Relaxed structures: F-43m ZnSe(100) on Cmc21 BaZnF4(010)

6 cells of ZnSe(100) on 4 of BaZnF4(010), with [010] along [001]; the film is strained by +2.1% and −0.5% in the plane and −0.8% along its normal. The learned potential PET-MAD placed the film on the substrate, for up to three pairs of terminations. DFT then relaxed up to 6 Å on each side of the interface, with the rest of the substrate held and the rest of the film rigid, and the same atoms of each slab alone.

The interface (24 Ba, 96 F, 42 Se and 66 Zn atoms), relaxed in r2SCAN+rVV10:
228
Lattice="0 5.7647 0 -16.8513 0 0 0 0 53.76" pbc="T T F"
F -14.747 4.337 7.11
F -10.534 4.337 7.11
F -6.321 4.337 7.11
F -2.108 4.337 7.11
F -14.745 1.526 7.537
F -10.532 1.526 7.537
F -6.319 1.526 7.537
F -2.107 1.526 7.537
Ba -12.641 2.943 8.05
Ba -8.428 2.943 8.05
Ba -4.216 2.943 8.05
Ba -0.003 2.943 8.05
Zn -14.745 5.641 8.548
Zn -10.532 5.641 8.548
Zn -6.32 5.641 8.548
Zn -2.107 5.641 8.548
F -12.638 5.594 8.803
F -8.425 5.594 8.803
F -4.212 5.594 8.803
F 0.001 5.594 8.803
F -14.744 3.821 9.634
F -10.531 3.821 9.634
F -6.318 3.821 9.634
F -2.105 3.821 9.634
F -14.744 0.862 10.297
F -10.531 0.862 10.297
F -6.318 0.862 10.297
F -2.105 0.862 10.297
F -12.637 2.649 11.037
F -8.425 2.649 11.037
F -4.212 2.649 11.037
F 0.001 2.649 11.037
Zn -14.745 2.677 11.232
Zn -10.532 2.677 11.232
Zn -6.319 2.677 11.232
Zn -2.106 2.677 11.232
Ba -12.639 5.754 12.013
Ba -8.426 5.754 12.013
Ba -4.213 5.754 12.013
Ba 0 5.754 12.013
F -14.745 4.236 12.402
F -10.532 4.236 12.402
F -6.319 4.236 12.402
F -2.106 4.236 12.402
F -14.745 1.475 12.806
F -10.532 1.475 12.806
F -6.319 1.475 12.806
F -2.106 1.475 12.806
F -12.639 4.358 14.234
F -8.426 4.358 14.234
F -4.213 4.358 14.234
F 0 4.358 14.234
F -12.639 1.354 14.638
F -8.426 1.354 14.638
F -4.213 1.354 14.638
F 0 1.354 14.638
Ba -14.745 2.872 15.027
Ba -10.532 2.872 15.027
Ba -6.319 2.872 15.027
Ba -2.106 2.872 15.027
Zn -12.639 5.557 15.82
Zn -8.426 5.557 15.82
Zn -4.213 5.557 15.82
Zn 0 5.557 15.82
F -14.745 5.519 15.993
F -10.532 5.519 15.993
F -6.319 5.519 15.993
F -2.106 5.519 15.993
F -12.639 3.696 16.702
F -8.426 3.696 16.702
F -4.213 3.696 16.702
F 0 3.696 16.702
F -12.639 0.813 17.501
F -8.426 0.813 17.501
F -4.213 0.813 17.501
F 0 0.813 17.501
F -14.745 2.636 18.21
F -10.532 2.636 18.21
F -6.319 2.636 18.21
F -2.106 2.636 18.21
Zn -12.639 2.674 18.383
Zn -8.426 2.674 18.383
Zn -4.213 2.674 18.383
Zn 0 2.674 18.383
Ba -14.745 5.754 19.176
Ba -10.532 5.754 19.176
Ba -6.319 5.754 19.176
Ba -2.106 5.754 19.176
F -12.639 4.236 19.565
F -8.426 4.236 19.565
F -4.213 4.236 19.565
F 0 4.236 19.565
F -12.639 1.475 19.969
F -8.426 1.475 19.969
F -4.213 1.475 19.969
F 0 1.475 19.969
F -14.745 4.358 21.397
F -10.532 4.358 21.397
F -6.319 4.358 21.397
F -2.106 4.358 21.397
F -14.745 1.354 21.801
F -10.532 1.354 21.801
F -6.319 1.354 21.801
F -2.106 1.354 21.801
Ba -12.646 2.877 22.205
Ba -8.405 2.862 22.214
Ba -4.206 2.881 22.167
Ba -0.019 2.883 22.155
Zn -10.496 5.55 22.929
Zn -14.814 5.573 22.98
Zn -6.28 5.559 23.004
Zn -2.106 5.572 23.024
F -4.192 5.54 23.149
F -0.039 5.552 23.074
F -12.687 5.521 23.185
F -8.366 5.527 23.172
F -14.868 3.739 23.876
F -6.25 3.674 23.854
F -2.096 3.673 23.881
F -10.485 3.759 23.872
F -10.499 0.891 24.512
F -14.866 0.819 24.696
F -6.254 0.876 24.694
F -2.098 0.858 24.735
F -12.657 2.748 25.083
F -8.429 2.614 25.343
Zn -14.724 2.702 25.54
Zn -10.578 2.674 25.545
F -16.81 2.611 25.617
F -4.216 2.612 25.626
Zn -6.342 2.696 25.603
Zn -2.071 2.702 25.603
Ba -12.589 5.585 26.01
Ba -8.524 0.014 26.221
Ba -4.264 0.029 26.466
F -6.386 4.4 26.486
F -10.485 4.274 26.6
F -2.134 4.375 26.596
Ba -16.788 5.744 26.611
F -14.714 4.282 26.709
F -10.795 1.399 26.957
F -14.168 1.623 27.089
F -6.59 1.56 27.286
F -1.993 1.562 27.267
Zn -13.79 2.346 28.993
Zn -7.56 2.216 29.067
Zn -2.304 2.331 29.155
Se -12.178 3.919 29.468
Se -9.332 0.825 29.558
Se -0.805 3.981 29.649
Se -3.942 0.837 29.74
Se -6.315 4.035 29.67
Se -15.284 0.767 29.768
Zn -10.766 2.401 30.888
Zn -13.592 5.214 31.034
Zn -7.936 5.253 31.078
Zn -2.352 5.265 31.097
Zn -16.422 2.423 31.162
Zn -5.186 2.445 31.166
Se -12.165 0.957 32.371
Se -9.405 3.813 32.408
Se -6.59 0.967 32.514
Se -0.988 0.958 32.514
Se -14.97 3.824 32.513
Se -3.736 3.844 32.522
Zn -10.789 5.28 33.826
Zn -13.551 2.35 33.854
Zn -8.012 2.417 33.866
Zn -2.364 2.392 33.907
Zn -16.396 5.275 33.873
Zn -5.176 5.288 33.88
Se -14.998 0.952 35.264
Se -9.381 0.952 35.264
Se -3.764 0.952 35.264
Se -12.19 3.834 35.264
Se -6.573 3.834 35.264
Se -0.956 3.834 35.264
Zn -16.403 2.393 36.664
Zn -10.786 2.393 36.664
Zn -5.169 2.393 36.664
Zn -13.594 5.275 36.664
Zn -7.977 5.275 36.664
Zn -2.36 5.275 36.664
Se -12.19 0.952 38.063
Se -6.573 0.952 38.063
Se -0.956 0.952 38.063
Se -14.998 3.834 38.063
Se -9.381 3.834 38.063
Se -3.764 3.834 38.063
Zn -13.594 2.393 39.462
Zn -7.977 2.393 39.462
Zn -2.36 2.393 39.462
Zn -16.403 5.275 39.462
Zn -10.786 5.275 39.462
Zn -5.169 5.275 39.462
Se -14.998 0.952 40.861
Se -9.381 0.952 40.861
Se -3.764 0.952 40.861
Se -12.19 3.834 40.861
Se -6.573 3.834 40.861
Se -0.956 3.834 40.861
Zn -16.403 2.393 42.261
Zn -10.786 2.393 42.261
Zn -5.169 2.393 42.261
Zn -13.594 5.275 42.261
Zn -7.977 5.275 42.261
Zn -2.36 5.275 42.261
Se -12.179 0.96 43.658
Se -6.562 0.96 43.658
Se -0.945 0.96 43.658
Se -15.009 3.828 43.658
Se -9.392 3.828 43.658
Se -3.775 3.828 43.658
Zn -13.594 2.394 45.07
Zn -7.977 2.394 45.07
Zn -2.36 2.394 45.07
Zn -16.402 5.276 45.08
Zn -10.785 5.276 45.08
Zn -5.168 5.276 45.08
Se -14.837 0.799 46.524
Se -9.22 0.799 46.524
Se -3.603 0.799 46.524
Se -12.359 3.998 46.523
Se -6.742 3.998 46.523
Se -1.125 3.998 46.523
Zn -16.407 2.399 46.635
Zn -10.79 2.399 46.635
Zn -5.173 2.399 46.635

The strained slab of F-43m ZnSe(100) alone (42 Se and 42 Zn atoms), relaxed in r2SCAN+rVV10:
84
Lattice="0 5.7647 0 -16.8513 0 0 0 0 30.24" pbc="T T F"
Zn -7.984 2.395 6.55
Zn -2.367 2.395 6.549
Zn -13.603 2.395 6.552
Se -15.174 0.795 6.662
Se -9.554 0.796 6.663
Se -3.937 0.796 6.662
Se -12.033 3.994 6.663
Se -6.415 3.994 6.662
Se -0.797 3.994 6.661
Zn -16.415 2.393 8.116
Zn -10.797 2.393 8.116
Zn -5.179 2.393 8.116
Zn -13.604 5.277 8.105
Zn -7.986 5.276 8.106
Zn -2.369 5.276 8.105
Se -12.21 0.96 9.529
Se -6.594 0.96 9.53
Se -0.977 0.959 9.529
Se -14.993 3.824 9.528
Se -9.377 3.824 9.529
Se -3.759 3.823 9.528
Zn -13.599 2.395 10.935
Zn -7.982 2.395 10.936
Zn -2.365 2.395 10.935
Zn -16.407 5.276 10.916
Zn -10.79 5.277 10.916
Zn -5.173 5.276 10.916
Se -15.002 0.952 12.32
Se -9.385 0.952 12.32
Se -3.768 0.952 12.32
Se -12.194 3.834 12.32
Se -6.577 3.834 12.32
Se -0.96 3.834 12.32
Zn -16.407 2.393 13.72
Zn -10.79 2.393 13.72
Zn -5.173 2.393 13.72
Zn -13.598 5.276 13.72
Zn -7.981 5.276 13.72
Zn -2.364 5.276 13.72
Se -12.194 0.952 15.119
Se -6.577 0.952 15.119
Se -0.96 0.952 15.119
Se -15.002 3.834 15.119
Se -9.385 3.834 15.119
Se -3.768 3.834 15.119
Zn -13.598 2.393 16.518
Zn -7.981 2.393 16.518
Zn -2.364 2.393 16.518
Zn -16.407 5.276 16.518
Zn -10.79 5.276 16.518
Zn -5.173 5.276 16.518
Se -15.002 0.952 17.917
Se -9.385 0.952 17.917
Se -3.768 0.952 17.917
Se -12.194 3.834 17.917
Se -6.577 3.834 17.917
Se -0.96 3.834 17.917
Zn -16.407 2.393 19.317
Zn -10.79 2.393 19.317
Zn -5.173 2.393 19.317
Zn -13.598 5.276 19.317
Zn -7.981 5.276 19.317
Zn -2.364 5.276 19.317
Se -12.184 0.96 20.714
Se -6.566 0.96 20.714
Se -0.949 0.96 20.714
Se -15.013 3.828 20.714
Se -9.396 3.828 20.714
Se -3.779 3.828 20.714
Zn -13.598 2.395 22.126
Zn -7.981 2.395 22.126
Zn -2.364 2.395 22.126
Zn -16.406 5.276 22.136
Zn -10.789 5.276 22.136
Zn -5.172 5.276 22.136
Se -14.841 0.799 23.58
Se -9.224 0.799 23.58
Se -3.607 0.799 23.58
Se -12.363 3.998 23.579
Se -6.746 3.998 23.579
Se -1.129 3.998 23.579
Zn -16.411 2.399 23.691
Zn -10.794 2.399 23.691
Zn -5.177 2.399 23.691

The interface (24 Ba, 96 F, 42 Se and 66 Zn atoms), relaxed in r2SCAN+rVV10:
228
Lattice="0 5.7647 0 -16.8513 0 0 0 0 56" pbc="T T F"
F -14.747 4.337 6.816
F -10.534 4.337 6.816
F -6.321 4.337 6.816
F -2.108 4.337 6.816
F -14.745 1.526 7.244
F -10.532 1.526 7.244
F -6.319 1.526 7.244
F -2.107 1.526 7.244
Ba -12.641 2.943 7.756
Ba -8.428 2.943 7.756
Ba -4.216 2.943 7.756
Ba -0.003 2.943 7.756
Zn -14.745 5.641 8.255
Zn -10.532 5.641 8.255
Zn -6.32 5.641 8.255
Zn -2.107 5.641 8.255
F -12.638 5.594 8.51
F -8.425 5.594 8.51
F -4.212 5.594 8.51
F 0.001 5.594 8.51
F -14.744 3.821 9.341
F -10.531 3.821 9.341
F -6.318 3.821 9.341
F -2.105 3.821 9.341
F -14.744 0.862 10.003
F -10.531 0.862 10.003
F -6.318 0.862 10.003
F -2.105 0.862 10.003
F -12.637 2.649 10.744
F -8.425 2.649 10.744
F -4.212 2.649 10.744
F 0.001 2.649 10.744
Zn -14.745 2.677 10.939
Zn -10.532 2.677 10.939
Zn -6.319 2.677 10.939
Zn -2.106 2.677 10.939
Ba -12.639 5.754 11.719
Ba -8.426 5.754 11.719
Ba -4.213 5.754 11.719
Ba 0 5.754 11.719
F -14.745 4.236 12.109
F -10.532 4.236 12.109
F -6.319 4.236 12.109
F -2.106 4.236 12.109
F -14.745 1.475 12.513
F -10.532 1.475 12.513
F -6.319 1.475 12.513
F -2.106 1.475 12.513
F -12.639 4.358 13.94
F -8.426 4.358 13.94
F -4.213 4.358 13.94
F 0 4.358 13.94
F -12.639 1.354 14.345
F -8.426 1.354 14.345
F -4.213 1.354 14.345
F 0 1.354 14.345
Ba -14.745 2.872 14.734
Ba -10.532 2.872 14.734
Ba -6.319 2.872 14.734
Ba -2.106 2.872 14.734
Zn -12.639 5.557 15.527
Zn -8.426 5.557 15.527
Zn -4.213 5.557 15.527
Zn 0 5.557 15.527
F -14.745 5.519 15.7
F -10.532 5.519 15.7
F -6.319 5.519 15.7
F -2.106 5.519 15.7
F -12.639 3.696 16.408
F -8.426 3.696 16.408
F -4.213 3.696 16.408
F 0 3.696 16.408
F -12.639 0.813 17.208
F -8.426 0.813 17.208
F -4.213 0.813 17.208
F 0 0.813 17.208
F -14.745 2.636 17.917
F -10.532 2.636 17.917
F -6.319 2.636 17.917
F -2.106 2.636 17.917
Zn -12.639 2.674 18.09
Zn -8.426 2.674 18.09
Zn -4.213 2.674 18.09
Zn 0 2.674 18.09
Ba -14.745 5.754 18.883
Ba -10.532 5.754 18.883
Ba -6.319 5.754 18.883
Ba -2.106 5.754 18.883
F -12.639 4.236 19.272
F -8.426 4.236 19.272
F -4.213 4.236 19.272
F 0 4.236 19.272
F -12.639 1.475 19.676
F -8.426 1.475 19.676
F -4.213 1.475 19.676
F 0 1.475 19.676
F -14.745 4.358 21.104
F -10.532 4.358 21.104
F -6.319 4.358 21.104
F -2.106 4.358 21.104
F -14.745 1.354 21.508
F -10.532 1.354 21.508
F -6.319 1.354 21.508
F -2.106 1.354 21.508
Ba -12.645 2.864 21.924
Ba -8.424 2.865 21.922
Ba -4.207 2.863 21.921
Ba -0.002 2.866 21.923
Zn -14.754 5.563 22.68
Zn -10.538 5.558 22.667
Zn -6.305 5.556 22.673
Zn -2.107 5.561 22.687
F -12.651 5.537 22.893
F -8.423 5.54 22.91
F -4.202 5.534 22.892
F -0.003 5.545 22.888
F -10.549 3.746 23.587
F -6.303 3.731 23.575
F -14.76 3.767 23.635
F -2.094 3.75 23.624
F -10.557 0.948 24.258
F -6.29 0.943 24.268
F -14.755 0.957 24.284
F -2.103 0.951 24.295
F -8.43 2.703 25.039
F -12.645 2.723 25.107
F -4.209 2.716 25.141
F -16.849 2.727 25.165
Zn -10.539 2.748 25.32
Zn -6.322 2.744 25.316
Zn -14.745 2.759 25.38
Zn -2.102 2.755 25.376
Ba -12.645 0.058 25.836
Ba -8.436 0.086 25.799
Ba -16.841 0.064 25.871
Ba -4.212 0.086 25.894
F -6.345 4.433 26.237
F -10.506 4.418 26.278
F -14.732 4.406 26.391
F -2.124 4.419 26.359
F -14.717 1.462 26.831
F -10.523 1.482 26.783
F -6.366 1.489 26.8
F -2.106 1.47 26.843
Se -0.431 4.613 29.139
Se -5.826 4.768 29.137
Se -11.352 4.9 29.139
Zn -6.754 0.209 30.849
Zn -1.196 0.218 30.813
Zn -15.93 3.812 30.804
Zn -12.413 0.203 30.859
Zn -10.341 3.783 30.859
Zn -4.692 3.804 30.876
Se -0.133 1.979 32.112
Se -14.207 4.882 32.142
Se -8.567 4.885 32.146
Se -11.387 1.998 32.158
Se -5.751 1.993 32.161
Se -2.954 4.897 32.181
Zn -1.572 3.396 33.536
Zn -15.603 0.564 33.563
Zn -9.957 0.561 33.56
Zn -4.352 0.565 33.588
Zn -12.826 3.411 33.559
Zn -7.204 3.413 33.552
Se -11.396 4.871 34.938
Se -0.161 4.86 34.94
Se -14.206 1.985 34.965
Se -8.582 1.99 34.968
Se -2.956 1.995 34.971
Se -5.781 4.865 34.95
Zn -12.796 0.546 36.349
Zn -7.179 0.546 36.349
Zn -1.562 0.546 36.349
Zn -15.605 3.429 36.349
Zn -9.988 3.429 36.349
Zn -4.371 3.429 36.349
Se -11.392 1.988 37.748
Se -5.775 1.988 37.748
Se -0.158 1.988 37.748
Se -14.2 4.87 37.748
Se -8.583 4.87 37.748
Se -2.966 4.87 37.748
Zn -15.605 0.546 39.148
Zn -9.988 0.546 39.148
Zn -4.371 0.546 39.148
Zn -12.796 3.429 39.148
Zn -7.179 3.429 39.148
Zn -1.562 3.429 39.148
Se -14.2 1.988 40.547
Se -8.583 1.988 40.547
Se -2.966 1.988 40.547
Se -11.392 4.87 40.547
Se -5.775 4.87 40.547
Se -0.158 4.87 40.547
Zn -12.796 0.546 41.946
Zn -7.179 0.546 41.946
Zn -1.562 0.546 41.946
Zn -15.605 3.429 41.946
Zn -9.988 3.429 41.946
Zn -4.371 3.429 41.946
Se -11.392 1.988 43.345
Se -5.775 1.988 43.345
Se -0.158 1.988 43.345
Se -14.2 4.87 43.345
Se -8.583 4.87 43.345
Se -2.966 4.87 43.345
Zn -15.614 0.566 44.74
Zn -9.997 0.566 44.74
Zn -4.38 0.566 44.74
Zn -12.785 3.41 44.741
Zn -7.168 3.41 44.741
Zn -1.551 3.41 44.741
Se -11.391 4.872 46.142
Se -5.774 4.872 46.142
Se -0.157 4.872 46.142
Se -14.201 1.991 46.173
Se -8.584 1.991 46.173
Se -2.967 1.991 46.173
Zn -13.146 0.193 47.459
Zn -7.529 0.193 47.459
Zn -1.912 0.193 47.459
Zn -15.251 3.79 47.46
Zn -9.634 3.79 47.46
Zn -4.017 3.79 47.46
Se -14.199 4.875 49.181
Se -8.581 4.875 49.181
Se -2.964 4.875 49.181

The strained slab of F-43m ZnSe(100) alone (42 Se and 42 Zn atoms), relaxed in r2SCAN+rVV10:
84
Lattice="0 5.7647 0 -16.8513 0 0 0 0 33.6" pbc="T T F"
Se -11.407 4.872 6.77
Se -5.786 4.874 6.769
Se -0.17 4.874 6.77
Zn -12.444 0.206 8.49
Zn -6.827 0.203 8.491
Zn -1.209 0.206 8.489
Zn -15.959 3.802 8.491
Zn -10.341 3.804 8.491
Zn -4.724 3.801 8.49
Se -11.392 2.001 9.78
Se -5.775 2 9.78
Se -0.158 2.001 9.78
Se -14.202 4.884 9.805
Se -8.585 4.883 9.807
Se -2.967 4.884 9.804
Zn -15.591 0.583 11.21
Zn -9.975 0.583 11.21
Zn -4.355 0.583 11.21
Zn -12.816 3.418 11.209
Zn -7.198 3.417 11.209
Zn -1.581 3.418 11.209
Se -14.201 1.999 12.617
Se -8.584 1.999 12.617
Se -2.966 1.999 12.617
Se -11.393 4.88 12.589
Se -5.775 4.881 12.588
Se -0.158 4.881 12.589
Zn -12.794 0.559 13.999
Zn -7.177 0.559 13.999
Zn -1.56 0.559 13.999
Zn -15.603 3.441 13.999
Zn -9.986 3.441 13.999
Zn -4.369 3.441 13.999
Se -11.39 2 15.398
Se -5.773 2 15.398
Se -0.156 2 15.398
Se -14.199 4.883 15.398
Se -8.582 4.883 15.398
Se -2.965 4.883 15.398
Zn -15.603 0.559 16.797
Zn -9.986 0.559 16.797
Zn -4.369 0.559 16.797
Zn -12.794 3.441 16.797
Zn -7.177 3.441 16.797
Zn -1.56 3.441 16.797
Se -14.199 2 18.196
Se -8.582 2 18.196
Se -2.965 2 18.196
Se -11.39 4.883 18.196
Se -5.773 4.883 18.196
Se -0.156 4.883 18.196
Zn -12.794 0.559 19.596
Zn -7.177 0.559 19.596
Zn -1.56 0.559 19.596
Zn -15.603 3.441 19.596
Zn -9.986 3.441 19.596
Zn -4.369 3.441 19.596
Se -11.39 2 20.995
Se -5.773 2 20.995
Se -0.156 2 20.995
Se -14.199 4.883 20.995
Se -8.582 4.883 20.995
Se -2.965 4.883 20.995
Zn -15.612 0.579 22.39
Zn -9.995 0.579 22.39
Zn -4.378 0.579 22.39
Zn -12.783 3.422 22.39
Zn -7.166 3.422 22.39
Zn -1.549 3.422 22.39
Se -14.199 2.003 23.823
Se -8.582 2.003 23.823
Se -2.965 2.003 23.823
Se -11.39 4.885 23.792
Se -5.773 4.885 23.792
Se -0.155 4.885 23.792
Zn -13.144 0.205 25.108
Zn -7.527 0.205 25.108
Zn -1.91 0.205 25.108
Zn -15.25 3.803 25.11
Zn -9.633 3.803 25.11
Zn -4.016 3.803 25.11
Se -14.197 4.888 26.831
Se -8.58 4.888 26.831
Se -2.963 4.888 26.831
